Relaxed surfaces of Li4Ni3Ti5O16 (P2/m)

Miller indices refer to the conventional cell with roughly a = 5.9 Å, b = 5.9 Å, c = 8.2 Å, beta = 90.9°. A slab's termination, or an adsorbate's site, needn't be the most stable one. Unless it was free, the lattice is the bulk crystal's, which may come from another functional.

A (001) slab (16 Li, 12 Ni, 64 O and 20 Ti atoms), relaxed in r2SCAN+U with the first 52 atoms held:
112
Lattice="5.9245 0 0 0 11.7637 0 0 0 30.2818" pbc="T T F"
O 1.601 1.73 12.319
O 4.324 1.73 12.319
O 1.601 7.612 12.319
O 4.324 7.612 12.319
Ni 2.962 0.187 12.457
Ti 2.962 3.128 12.457
Ni 2.962 6.069 12.457
Ti 2.962 9.01 12.457
O 1.601 4.527 12.595
O 4.324 4.527 12.595
O 1.601 10.409 12.595
O 4.324 10.409 12.595
Li 0 1.687 13.475
Li 0 7.569 13.475
O 2.962 3.3 14.421
O 2.962 9.181 14.421
O 0 0.028 14.489
Ti 1.475 4.674 14.541
Ti 4.449 4.674 14.541
O 0 5.91 14.489
Ti 1.475 10.556 14.541
Ti 4.449 10.556 14.541
O 2.962 0.027 14.585
O 2.962 5.909 14.585
O 0 3.295 14.691
O 0 9.177 14.691
Li 2.962 1.765 15.591
Li 2.962 7.647 15.591
O 1.304 4.544 16.477
O 4.621 4.544 16.477
O 1.304 10.426 16.477
O 4.621 10.426 16.477
Ni 0 0.25 16.577
Ni 0 3.191 16.577
Ni 0 6.132 16.577
Ni 0 9.073 16.577
O 1.304 1.838 16.678
O 4.621 1.838 16.678
O 1.304 7.719 16.678
O 4.621 7.719 16.678
Li 2.962 4.616 17.564
Li 2.962 10.498 17.564
O 0 3.086 18.464
O 0 8.968 18.464
O 2.962 0.472 18.57
Ti 1.475 1.707 18.614
Ti 4.449 1.707 18.614
O 2.962 6.354 18.57
Ti 1.475 7.589 18.614
Ti 4.449 7.589 18.614
O 0 0.471 18.665
O 0 6.353 18.665
Li 2.962 1.164 7.803
Li 2.962 7.046 7.803
O 1.191 4.615 8.183
O 4.734 4.615 8.183
O 1.191 10.497 8.183
O 4.734 10.497 8.183
Ni 0 0.126 8.378
O 1.265 1.658 8.391
O 4.659 1.658 8.391
Ni 0 3.201 8.351
Ni 0 6.007 8.378
O 1.265 7.539 8.391
O 4.659 7.539 8.391
Ni 0 9.083 8.351
Li 2.962 4.527 9.263
Li 2.962 10.409 9.263
O 2.962 0.382 10.304
O 2.962 6.264 10.304
O 0 0.348 10.421
Ti 1.45 1.624 10.389
Ti 4.475 1.624 10.389
O 0 2.934 10.357
O 0 6.23 10.421
Ti 1.45 7.506 10.389
Ti 4.475 7.506 10.389
O 0 8.816 10.357
O 2.962 2.981 10.473
O 2.962 8.863 10.473
Li 0 4.562 11.447
Li 0 10.444 11.447
O 2.962 3.051 18.759
O 2.962 8.933 18.759
Li 0 4.688 19.619
Li 0 10.57 19.619
O 1.578 1.819 20.585
O 4.346 1.819 20.585
O 1.578 7.701 20.585
O 4.346 7.701 20.585
Ni 2.962 0.284 20.701
Ni 2.962 6.166 20.701
Ti 2.962 3.102 20.806
O 1.594 4.653 20.786
O 4.33 4.653 20.786
Ti 2.962 8.984 20.806
O 1.594 10.534 20.786
O 4.33 10.534 20.786
Li 0 1.885 21.916
Li 0 7.767 21.916
O 2.962 3.409 22.629
Ti 1.411 4.806 22.607
Ti 4.514 4.806 22.607
O 2.962 9.291 22.629
Ti 1.411 10.688 22.607
Ti 4.514 10.688 22.607
O 0 0.158 22.724
O 0 6.04 22.724
O 2.962 0.029 22.871
O 2.962 5.911 22.871
O 0 3.578 22.98
O 0 9.46 22.98

A (011) slab (24 Li, 18 Ni, 96 O and 30 Ti atoms), relaxed in r2SCAN+U:
168
Lattice="10.1501 0 0 -0.1447 11.7628 0 0 0 31.7069" pbc="T T F"
O 0.71 4.276 7.075
O 0.638 10.157 7.075
Ti 0.732 4.376 8.711
Ti 0.659 10.257 8.711
Li 9.609 1.422 9.015
Li 9.536 7.304 9.016
Li 4.176 4.273 9.47
Li 4.103 10.154 9.47
O 9.885 5.671 9.734
O 9.812 11.552 9.734
O 10.016 3.022 9.788
O 2.277 4.291 9.828
O 9.944 8.904 9.788
O 2.205 10.172 9.828
O 2.461 1.483 10.022
O 5.076 2.755 10.027
O 5.039 5.829 10.005
O 2.389 7.365 10.022
O 5.004 8.636 10.027
O 4.967 11.71 10.005
O 7.304 4.324 10.121
O 7.231 10.206 10.121
Ti 4.21 1.326 10.781
Ti 4.138 7.207 10.781
Ti 9.053 4.359 10.997
Ni 1.502 5.831 11.03
Ti 8.981 10.24 10.996
Ni 1.429 11.712 11.031
Ti 1.633 2.874 11.109
Ni 6.544 2.905 11.108
Ni 6.506 5.726 11.11
Ti 1.561 8.755 11.109
Ni 6.472 8.786 11.108
Ni 6.433 11.608 11.11
O 5.879 1.369 11.977
O 0.566 4.289 12.001
O 5.806 7.25 11.977
O 0.493 10.171 12.001
O 8.164 3.019 12.116
O 8.141 5.675 12.135
O 8.092 8.9 12.116
O 8.069 11.556 12.135
O 0.883 1.505 12.211
O 3.134 2.774 12.198
O 0.811 7.386 12.211
O 3.062 8.656 12.198
O 3.278 0.125 12.256
O 5.851 4.297 12.34
O 3.206 6.007 12.256
O 5.779 10.179 12.34
Li 9.152 1.438 12.83
Li 9.08 7.32 12.83
Li 4.025 4.338 12.913
Li 3.952 10.219 12.913
Ti 2.495 1.323 13.41
Ti 2.423 7.204 13.41
Ti 7.345 4.373 13.486
Ti 7.272 10.255 13.486
Li 5.749 1.414 14.015
Li 0.641 4.313 14.018
Li 5.677 7.295 14.015
Li 0.568 10.195 14.018
O 1.54 0.106 14.604
O 1.467 5.987 14.604
O 3.896 1.513 14.723
O 6.67 2.994 14.706
O 8.923 4.266 14.654
O 6.527 5.619 14.671
O 3.824 7.395 14.723
O 6.598 8.875 14.706
O 8.851 10.148 14.654
O 6.455 11.5 14.671
O 9.188 1.48 14.809
O 1.662 2.741 14.753
O 9.115 7.362 14.809
O 1.589 8.622 14.753
O 4.027 4.23 14.875
O 3.955 10.112 14.875
Ti 0.727 1.348 15.778
Ti 0.654 7.23 15.778
Ni 3.198 2.856 15.853
Ti 8.273 2.856 15.853
Ti 5.669 4.363 15.929
Ni 3.162 5.796 15.853
Ni 8.237 5.796 15.853
Ni 3.125 8.737 15.853
Ti 8.2 8.737 15.853
Ti 5.597 10.245 15.929
Ni 3.089 11.678 15.853
Ni 8.164 11.678 15.853
O 2.368 1.481 16.832
O 2.296 7.363 16.832
O 7.358 4.231 16.898
O 7.286 10.113 16.898
O 10.019 0.092 17.036
O 9.875 2.718 17.001
O 4.734 2.971 16.954
O 2.5 4.198 16.984
O 9.946 5.974 17.036
O 9.803 8.599 17.001
O 4.662 8.852 16.954
O 2.427 10.079 16.984
O 7.623 1.445 17.053
O 4.856 5.605 17.103
O 7.55 7.326 17.053
O 4.784 11.487 17.103
Li 5.755 1.398 17.689
Li 0.647 4.297 17.692
Li 5.682 7.279 17.689
Li 0.574 10.179 17.692
Ti 9.201 1.338 18.221
Ti 9.129 7.219 18.221
Ti 3.9 4.389 18.297
Ti 3.828 10.27 18.297
Li 2.371 1.374 18.794
Li 2.299 7.255 18.794
Li 7.394 4.273 18.877
Li 7.321 10.155 18.877
O 0.544 1.414 19.367
O 0.472 7.295 19.367
O 3.262 2.937 19.509
O 5.513 4.206 19.496
O 3.117 5.586 19.45
O 3.189 8.819 19.509
O 5.44 10.088 19.496
O 3.045 11.467 19.45
O 8.405 0.036 19.572
O 8.382 2.692 19.591
O 8.332 5.918 19.572
O 8.31 8.574 19.591
O 5.83 1.422 19.706
O 0.517 4.342 19.73
O 5.758 7.303 19.706
O 0.445 10.224 19.73
Ti 4.762 2.837 20.598
Ni 10.002 2.807 20.599
Ni 9.968 5.867 20.597
Ti 4.69 8.719 20.598
Ni 9.929 8.688 20.599
Ni 9.895 11.748 20.597
Ti 7.493 1.352 20.71
Ni 4.822 5.762 20.677
Ti 7.42 7.234 20.71
Ni 4.749 11.643 20.676
Ti 2.186 4.386 20.926
Ti 2.113 10.267 20.926
O 9.242 1.387 21.586
O 9.17 7.268 21.586
O 1.319 2.957 21.68
O 3.934 4.228 21.685
O 1.284 5.764 21.702
O 1.247 8.838 21.68
O 3.862 10.109 21.685
O 1.212 11.645 21.701
O 4.118 1.42 21.879
O 6.53 2.689 21.919
O 4.046 7.302 21.879
O 6.457 8.57 21.919
O 6.661 0.041 21.973
O 6.589 5.922 21.973
Li 2.22 1.438 22.237
Li 2.148 7.32 22.237
Li 6.938 4.289 22.691
Li 6.865 10.17 22.692
Ti 5.664 1.336 22.996
Ti 5.592 7.217 22.996
O 5.685 1.435 24.632
O 5.613 7.317 24.632

A (001) slab (16 Li, 12 Ni, 64 O and 20 Ti atoms), relaxed in r2SCAN+U with the first 54 atoms held:
112
Lattice="5.9245 0 0 0 11.7637 0 0 0 31.1814" pbc="T T F"
O 1.304 4.419 12.388
O 4.621 4.419 12.388
O 1.304 10.301 12.388
O 4.621 10.301 12.388
Ni 0 0.125 12.488
Ni 0 3.066 12.488
Ni 0 6.007 12.488
Ni 0 8.948 12.488
O 1.304 1.713 12.589
O 4.621 1.713 12.589
O 1.304 7.595 12.589
O 4.621 7.595 12.589
Li 2.962 4.491 13.475
Li 2.962 10.373 13.475
O 0 2.962 14.375
O 0 8.843 14.375
O 2.962 0.347 14.481
Ti 1.475 1.582 14.525
Ti 4.449 1.582 14.525
O 2.962 6.229 14.481
Ti 1.475 7.464 14.525
Ti 4.449 7.464 14.525
O 0 0.346 14.577
O 2.962 2.957 14.645
O 0 6.228 14.577
O 2.962 8.839 14.645
Li 0 4.569 15.591
Li 0 10.451 15.591
O 1.601 1.73 16.471
O 4.324 1.73 16.471
O 1.601 7.612 16.471
O 4.324 7.612 16.471
Ni 2.962 0.187 16.609
Ti 2.962 3.128 16.609
Ni 2.962 6.069 16.609
Ti 2.962 9.01 16.609
O 1.601 4.527 16.747
O 4.324 4.527 16.747
O 1.601 10.409 16.747
O 4.324 10.409 16.747
Li 0 1.687 17.627
Li 0 7.569 17.627
O 0 0.028 18.641
O 2.962 3.3 18.573
O 0 5.91 18.641
O 2.962 9.181 18.573
O 2.962 0.027 18.737
Ti 1.475 4.674 18.693
Ti 4.449 4.674 18.693
O 2.962 5.909 18.737
Ti 1.475 10.556 18.693
Ti 4.449 10.556 18.693
O 0 3.295 18.843
O 0 9.177 18.843
Li 0 5.522 8.102
O 1.666 1.6 8.24
O 4.258 1.6 8.24
O 1.69 7.289 8.335
O 4.234 7.289 8.335
Ni 2.962 0.062 8.425
Ti 2.962 2.783 8.466
O 1.673 4.529 8.488
O 4.252 4.529 8.488
Ni 2.962 5.942 8.496
Ti 2.962 8.677 8.63
O 1.679 10.169 8.557
O 4.246 10.169 8.557
Li 0 1.483 9.131
Li 0 7.569 9.427
O 0 5.764 10.335
O 2.962 3.143 10.352
O 2.962 8.976 10.443
Ti 1.453 10.448 10.408
Ti 4.472 10.448 10.408
O 0 11.679 10.38
Ti 1.473 4.516 10.463
Ti 4.451 4.516 10.463
O 2.962 11.652 10.504
O 0 3.168 10.583
O 2.962 5.749 10.58
O 0 9.062 10.614
Li 2.962 1.595 11.518
Li 2.962 7.478 11.595
Li 2.962 1.735 19.675
Li 2.962 7.584 19.679
O 1.367 4.627 20.606
O 4.558 4.627 20.606
Ni 0 3.196 20.704
Ni 0 6.072 20.707
Ni 0 9.08 20.726
O 1.305 10.404 20.656
O 4.619 10.404 20.656
Ni 0 0.216 20.759
O 1.377 1.686 20.784
O 4.548 1.686 20.784
O 1.299 7.69 20.812
O 4.626 7.69 20.812
Li 2.962 4.598 21.783
Li 2.962 10.499 21.924
Ti 1.545 1.763 22.575
Ti 4.38 1.763 22.575
O 0 3.039 22.581
O 2.962 6.372 22.632
Ti 1.54 7.588 22.642
Ti 4.385 7.588 22.642
O 0 9.028 22.603
O 2.962 0.474 22.827
O 2.962 2.967 22.893
O 0 0.563 22.993
O 0 6.606 23.143
O 2.962 8.806 23.094
Li 0 10.623 23.44

A (110) slab (24 Li, 18 Ni, 96 O and 30 Ti atoms), relaxed in r2SCAN+U with the first 60 atoms held:
168
Lattice="8.2416 0 0 -0.1782 16.6958 0 0 0 27.1687" pbc="T T F"
Li 4.983 3.036 11.471
Li 0.785 7.263 11.524
Li 4.894 11.384 11.471
Li 0.696 15.611 11.524
O 8.188 2.04 12.317
O 8.099 10.388 12.317
O 1.913 3.949 12.39
O 5.865 8.156 12.424
O 1.824 12.297 12.39
O 5.775 16.504 12.424
Ni 8.063 4.082 12.525
Ti 6.005 6.134 12.498
O 4.057 6.306 12.493
Ti 3.898 8.256 12.525
Ni 7.974 12.43 12.525
Ti 5.916 14.482 12.498
O 3.968 14.654 12.493
Ti 3.809 16.604 12.525
O 2.021 0.008 12.625
O 3.828 1.858 12.556
Ti 1.88 2.031 12.551
O 1.932 8.356 12.625
O 3.739 10.206 12.556
Ti 1.791 10.378 12.551
O 5.972 4.216 12.659
O 7.939 6.125 12.732
O 5.883 12.564 12.659
O 7.85 14.473 12.732
Li 7.1 0.902 13.525
Li 7.011 9.25 13.525
Li 2.902 5.128 13.578
Li 2.813 13.476 13.578
O 1.818 1.845 14.475
O 6.134 6.06 14.517
O 3.739 8.274 14.475
O 1.728 10.192 14.475
O 6.045 14.408 14.517
O 3.65 16.622 14.475
Ni 3.943 1.98 14.612
Ti 6.005 4.04 14.576
O 7.939 4.274 14.569
Ni 8.019 6.154 14.612
Ti 1.791 8.267 14.647
Ni 3.853 10.328 14.612
Ti 5.916 12.388 14.576
O 7.85 12.622 14.569
Ni 7.93 14.502 14.612
Ti 1.702 16.615 14.647
O 6.068 2.115 14.748
O 4.057 4.034 14.748
O 1.662 6.247 14.706
O 8.099 8.033 14.654
O 5.979 10.463 14.748
O 3.968 12.382 14.748
O 1.573 14.595 14.706
O 8.01 16.381 14.654
Li 4.894 7.18 15.645
Li 4.805 15.528 15.645
Li 0.785 3.058 15.698
Li 0.696 11.406 15.698
Li 1.577 2.287 8.125
Li 1.488 10.635 8.125
O 4.057 2.212 8.211
O 3.692 6.027 8.248
O 0.004 6.432 8.19
O 3.968 10.56 8.211
O 3.603 14.375 8.248
O -0.085 14.78 8.189
O 5.881 3.929 8.264
O 5.792 12.277 8.264
O 1.682 8.28 8.357
Ni 8.052 8.299 8.438
O 1.592 16.628 8.357
Ni 7.963 16.647 8.438
O 6.225 0.08 8.452
O 7.991 1.853 8.501
Ti 5.904 2.076 8.529
O 1.994 4.153 8.493
Ti 4.01 4.185 8.513
O 6.136 8.427 8.452
O 7.902 10.201 8.501
Ti 5.815 10.424 8.529
O 1.905 12.501 8.493
Ti 3.921 12.533 8.513
Ti 1.809 6.43 8.554
Ti 1.72 14.778 8.554
Li 7.104 5.145 9.18
Li 7.015 13.493 9.18
Li 3.083 0.937 9.466
Li 2.994 9.285 9.466
O 5.958 1.883 10.32
O 3.879 4.187 10.316
O 5.869 10.231 10.32
O 3.79 12.535 10.316
Ni 8.072 1.99 10.44
Ti 1.78 4.045 10.438
O 1.867 6.087 10.363
Ni 3.929 6.188 10.441
Ti 5.987 8.165 10.354
Ni 7.983 10.338 10.44
Ti 1.691 12.393 10.438
O 1.778 14.435 10.363
Ni 3.84 14.536 10.441
Ti 5.898 16.513 10.354
O 7.984 0.113 10.453
O 1.915 2.142 10.501
O 8.151 3.916 10.452
O 7.895 8.461 10.453
O 1.826 10.49 10.502
O 8.061 12.263 10.452
O 6.046 6.283 10.556
O 4.053 8.186 10.551
O 5.957 14.631 10.556
O 3.964 16.533 10.551
O 8.138 6.198 16.504
O 8.049 14.546 16.504
O 5.863 3.945 16.646
O 1.839 8.126 16.589
O 5.774 12.293 16.646
O 1.75 16.474 16.589
Ti 6.077 1.924 16.682
O 4.031 2.109 16.686
Ti 3.9 3.984 16.678
O 3.731 5.985 16.667
Ni 7.989 8.232 16.716
Ti 5.988 10.272 16.682
O 3.942 10.457 16.686
Ti 3.811 12.332 16.678
O 3.642 14.333 16.667
Ni 7.9 16.58 16.716
O 7.922 1.908 16.758
O 1.892 4.112 16.799
Ti 1.829 6.254 16.793
O 5.897 8.317 16.775
O 7.833 10.256 16.758
O 1.803 12.46 16.799
Ti 1.74 14.602 16.793
O 5.808 16.665 16.775
Li 7.057 5.145 17.638
Li 6.968 13.493 17.638
Li 2.889 0.858 18.021
Li 2.8 9.206 18.021
Ti 1.636 3.913 18.638
Ti 5.884 7.997 18.604
Ti 1.546 12.261 18.638
Ti 5.795 16.345 18.604
O 6.098 1.856 18.68
O 3.774 4.194 18.675
O 1.959 5.96 18.666
Ni 3.89 6.112 18.705
O 6.009 10.204 18.68
O 3.685 12.542 18.675
O 1.87 14.308 18.666
Ni 3.801 14.46 18.705
O 7.833 0.079 18.808
Ni 7.992 1.95 18.77
O 5.765 6.143 18.792
O 7.744 8.427 18.808
Ni 7.903 10.298 18.77
O 5.676 14.491 18.792
O 1.643 2.126 18.93
O 8.053 3.878 18.872
O 1.554 10.474 18.93
O 7.964 12.226 18.872
O 4.053 7.961 18.974
O 3.964 16.309 18.974
Li 5.635 3.71 19.124
Li 5.546 12.058 19.124

A (101) slab (24 Li, 18 Ni, 96 O and 30 Ti atoms), relaxed in r2SCAN+U with the first 56 atoms held:
168
Lattice="5.9245 0 0 0 20.3951 0 0 0 28.3889" pbc="T T F"
Ni 0 5.001 12.103
Ni 2.962 10.099 12.103
Ni 0 15.198 12.103
Ni 2.962 20.297 12.103
Li 2.962 3.364 12.674
Li 0 8.393 12.716
Li 2.962 13.561 12.674
Li 0 18.591 12.716
O 1.304 4.285 13.256
O 4.621 4.285 13.256
O 0 6.463 13.298
O 1.304 14.482 13.256
O 4.621 14.482 13.256
O 0 16.661 13.298
O 0 1.451 13.429
O 1.601 9.302 13.431
O 4.324 9.302 13.431
O 0 11.648 13.429
O 1.601 19.5 13.431
O 4.324 19.5 13.431
O 2.962 1.527 13.486
O 2.962 6.679 13.461
O 2.962 11.725 13.486
O 2.962 16.876 13.461
Ti 1.475 0.764 14.458
Ti 4.449 0.764 14.458
Ni 0 3.268 14.48
Ti 1.475 5.772 14.501
Ti 4.449 5.772 14.501
Ti 2.962 8.367 14.48
Ti 1.475 10.962 14.458
Ti 4.449 10.962 14.458
Ni 0 13.466 14.48
Ti 1.475 15.97 14.501
Ti 4.449 15.97 14.501
Ti 2.962 18.565 14.48
O 2.962 5.009 15.474
O 0 5.086 15.531
O 1.601 7.432 15.529
O 4.324 7.432 15.529
O 2.962 10.055 15.498
O 2.962 15.207 15.474
O 0 15.284 15.531
O 1.601 17.629 15.529
O 4.324 17.629 15.529
O 2.962 20.253 15.498
O 0 0.073 15.661
O 1.304 2.252 15.704
O 4.621 2.252 15.704
O 0 10.271 15.661
O 1.304 12.449 15.704
O 4.621 12.449 15.704
Li 0 8.341 16.244
Li 0 18.539 16.244
Li 2.962 3.173 16.286
Li 2.962 13.37 16.286
Ni 2.962 3.273 7.469
Ni 0 8.318 7.491
Ni 2.962 13.471 7.469
Ni 0 18.515 7.491
Li 2.962 6.661 8.293
Li 2.962 16.859 8.293
Li 0 1.56 8.44
Li 0 11.758 8.44
O 1.626 2.437 8.477
O 4.298 2.437 8.477
O 2.962 4.829 8.536
O 1.416 7.621 8.482
O 4.508 7.621 8.482
O 0 9.901 8.538
O 1.626 12.634 8.477
O 4.298 12.634 8.477
O 2.962 15.027 8.536
O 1.416 17.818 8.482
O 4.508 17.818 8.482
O 0 20.099 8.538
O 0 4.832 8.622
O 0 15.03 8.622
O 2.962 10.024 8.683
O 2.962 20.222 8.683
Ti 2.962 1.503 9.664
Ti 1.421 4.154 9.71
Ti 4.503 4.154 9.71
Ni 0 6.636 9.667
Ti 1.492 9.147 9.719
Ti 4.433 9.147 9.719
Ti 2.962 11.701 9.664
Ti 1.421 14.351 9.71
Ti 4.503 14.351 9.71
Ni 0 16.834 9.667
Ti 1.492 19.345 9.719
Ti 4.433 19.345 9.719
O 2.962 3.217 10.639
O 0 3.27 10.638
O 2.962 13.415 10.639
O 0 13.468 10.638
O 1.591 0.645 10.708
O 4.334 0.645 10.708
O 0 8.448 10.72
O 2.962 8.444 10.747
O 1.591 10.842 10.708
O 4.334 10.842 10.708
O 0 18.645 10.72
O 2.962 18.641 10.747
O 1.358 5.632 10.843
O 4.567 5.632 10.843
O 1.358 15.83 10.843
O 4.567 15.83 10.843
Li 0 1.522 11.507
Li 2.962 6.578 11.547
Li 0 11.72 11.507
Li 2.962 16.776 11.547
Ni 2.962 6.702 16.825
Ni 2.962 16.899 16.825
Ni 0 1.558 16.862
Ni 0 11.756 16.862
Li 0 4.992 17.461
Li 2.962 10.07 17.463
Li 0 15.189 17.461
Li 2.962 20.267 17.463
O 1.249 0.823 18.032
O 4.675 0.823 18.032
O 0 3.039 17.994
O 1.699 5.978 17.994
O 4.226 5.978 17.994
O 1.249 11.021 18.032
O 4.675 11.021 18.032
O 0 13.236 17.995
O 1.699 16.175 17.994
O 4.226 16.175 17.994
O 2.962 8.27 18.079
O 2.962 18.468 18.079
O 2.962 3.285 18.184
O 0 8.531 18.157
O 2.962 13.483 18.184
O 0 18.729 18.157
Ni 0 10.145 19.137
Ni 0 20.343 19.137
Ti 2.962 5.041 19.224
Ti 2.962 15.239 19.224
Ti 1.506 2.486 19.305
Ti 4.418 2.486 19.305
Ti 1.469 7.703 19.277
Ti 4.456 7.703 19.277
Ti 1.506 12.684 19.305
Ti 4.419 12.684 19.305
Ti 1.469 17.901 19.277
Ti 4.456 17.901 19.277
O 0 6.787 20.037
O 0 16.985 20.037
O 1.514 4.145 20.111
O 4.411 4.145 20.111
O 1.355 9.32 20.131
O 4.57 9.32 20.131
O 1.514 14.343 20.111
O 4.411 14.343 20.111
O 1.355 19.518 20.131
O 4.57 19.518 20.131
O 0 1.552 20.155
O 2.962 1.682 20.153
O 2.962 6.762 20.192
O 0 11.75 20.155
O 2.962 11.88 20.153
O 2.962 16.96 20.192
Li 0 5.072 20.697
Li 2.962 10.135 20.711
Li 0 15.27 20.697
Li 2.962 20.332 20.711
